Relaxed structures from a DFT study of the reaction Si2H5* + H* → SiH2* + SiH4(g) (elimination from an adsorbed fragment; the group's SiH3 leaves with the other site's H, and its Si atom bonds to that site) at the two atoms of one dimer (Si-Si2H5 and Si-H) on otherwise H-covered Si(001)-2×1

They can include metastable forms and reference structures, such as a clean host or a free molecule. Learned potentials proposed many of the starting structures, and made any amorphous part.

A slab (H48Si113), relaxed in r2SCAN+rVV10 with the first 64 atoms held:
161
Lattice="15.3748 0 0 0 15.3748 0 0 0 27.5" pbc="T T F"
H 1.922 0.789 6
H 5.766 0.789 6
H 9.609 0.789 6
H 13.453 0.789 6
H 1.922 3.055 6
H 5.766 3.055 6
H 9.609 3.055 6
H 13.453 3.055 6
H 1.922 4.633 6
H 5.766 4.633 6
H 9.609 4.633 6
H 13.453 4.633 6
H 1.922 6.899 6
H 5.766 6.899 6
H 9.609 6.899 6
H 13.453 6.899 6
H 1.922 8.476 6
H 5.766 8.476 6
H 9.609 8.476 6
H 13.453 8.476 6
H 1.922 10.742 6
H 5.766 10.742 6
H 9.609 10.742 6
H 13.453 10.742 6
H 1.922 12.32 6
H 5.766 12.32 6
H 9.609 12.32 6
H 13.453 12.32 6
H 1.922 14.586 6
H 5.766 14.586 6
H 9.609 14.586 6
H 13.453 14.586 6
Si 1.922 1.922 6.968
Si 5.766 1.922 6.968
Si 9.609 1.922 6.968
Si 13.453 1.922 6.968
Si 1.922 5.766 6.968
Si 5.766 5.766 6.968
Si 9.609 5.766 6.968
Si 13.453 5.766 6.968
Si 1.922 9.609 6.968
Si 5.766 9.609 6.968
Si 9.609 9.609 6.968
Si 13.453 9.609 6.968
Si 1.922 13.453 6.968
Si 5.766 13.453 6.968
Si 9.609 13.453 6.968
Si 13.453 13.453 6.968
Si 0 1.922 8.327
Si 3.844 1.922 8.327
Si 7.687 1.922 8.327
Si 11.531 1.922 8.327
Si 0 5.766 8.327
Si 3.844 5.766 8.327
Si 7.687 5.766 8.327
Si 11.531 5.766 8.327
Si 0 9.609 8.327
Si 3.844 9.609 8.327
Si 7.687 9.609 8.327
Si 11.531 9.609 8.327
Si 0 13.453 8.327
Si 3.844 13.453 8.327
Si 7.687 13.453 8.327
Si 11.531 13.453 8.327
Si 3.877 0 9.684
Si 7.655 0 9.684
Si 11.563 0 9.684
Si 15.342 0 9.684
Si 3.875 3.843 9.683
Si 7.652 3.842 9.679
Si 11.567 3.842 9.68
Si 15.343 3.843 9.683
Si 3.879 7.687 9.687
Si 7.661 7.687 9.691
Si 11.558 7.687 9.691
Si 15.339 7.687 9.687
Si 3.876 11.532 9.683
Si 7.652 11.533 9.679
Si 11.567 11.533 9.68
Si 15.343 11.532 9.683
Si 9.609 3.837 10.944
Si 9.609 11.537 10.944
Si 1.922 0 10.958
Si 9.609 0 10.959
Si 1.922 3.844 10.958
Si 1.922 7.687 10.959
Si 9.609 7.687 10.981
Si 1.922 11.531 10.958
Si 5.766 0 11.126
Si 13.453 0 11.126
Si 5.765 3.842 11.122
Si 13.454 3.842 11.123
Si 5.77 7.687 11.132
Si 13.448 7.687 11.132
Si 5.765 11.533 11.123
Si 13.454 11.533 11.123
Si 1.922 1.922 12.274
Si 9.609 1.924 12.27
Si 9.609 5.745 12.275
Si 1.922 5.765 12.275
Si 1.922 9.609 12.275
Si 9.609 9.629 12.276
Si 1.922 13.453 12.274
Si 9.609 13.451 12.27
Si 5.765 1.922 12.527
Si 13.454 1.922 12.527
Si 5.764 5.758 12.529
Si 13.455 5.759 12.529
Si 5.763 9.616 12.529
Si 13.455 9.616 12.529
Si 5.765 13.453 12.527
Si 13.453 13.453 12.527
Si 0.109 1.922 13.768
Si 3.734 1.922 13.767
Si 7.797 1.919 13.764
Si 11.421 1.919 13.764
Si 7.797 5.728 13.767
Si 11.421 5.728 13.767
Si 0.11 5.764 13.77
Si 3.734 5.764 13.77
Si 0.11 9.61 13.769
Si 3.734 9.61 13.769
Si 7.797 9.647 13.767
Si 11.421 9.647 13.768
Si 0.109 13.453 13.768
Si 3.734 13.453 13.768
Si 7.798 13.456 13.764
Si 11.421 13.456 13.764
Si 8.387 7.687 14.899
Si 10.83 7.687 14.899
Si 0.718 0 14.987
Si 3.126 0 14.987
Si 8.405 0 14.983
Si 10.813 0 14.983
Si 0.718 3.842 14.989
Si 3.126 3.843 14.989
Si 8.406 3.824 15.007
Si 10.813 3.824 15.006
Si 0.718 7.687 14.988
Si 3.127 7.687 14.988
Si 0.718 11.532 14.989
Si 3.126 11.532 14.989
Si 8.405 11.551 15.006
Si 10.812 11.551 15.007
H 0.183 0 16.381
H 3.661 0.001 16.381
H 7.869 0 16.376
H 11.35 0 16.376
H 0.182 3.841 16.382
H 3.662 3.842 16.382
H 7.863 3.822 16.398
H 11.356 3.822 16.397
H 0.184 7.688 16.383
H 3.661 7.688 16.382
H 0.182 11.532 16.382
H 3.662 11.533 16.382
H 7.863 11.553 16.397
H 11.355 11.553 16.397
Si 9.609 7.678 16.871
H 9.61 6.436 17.684
H 9.608 8.901 17.712
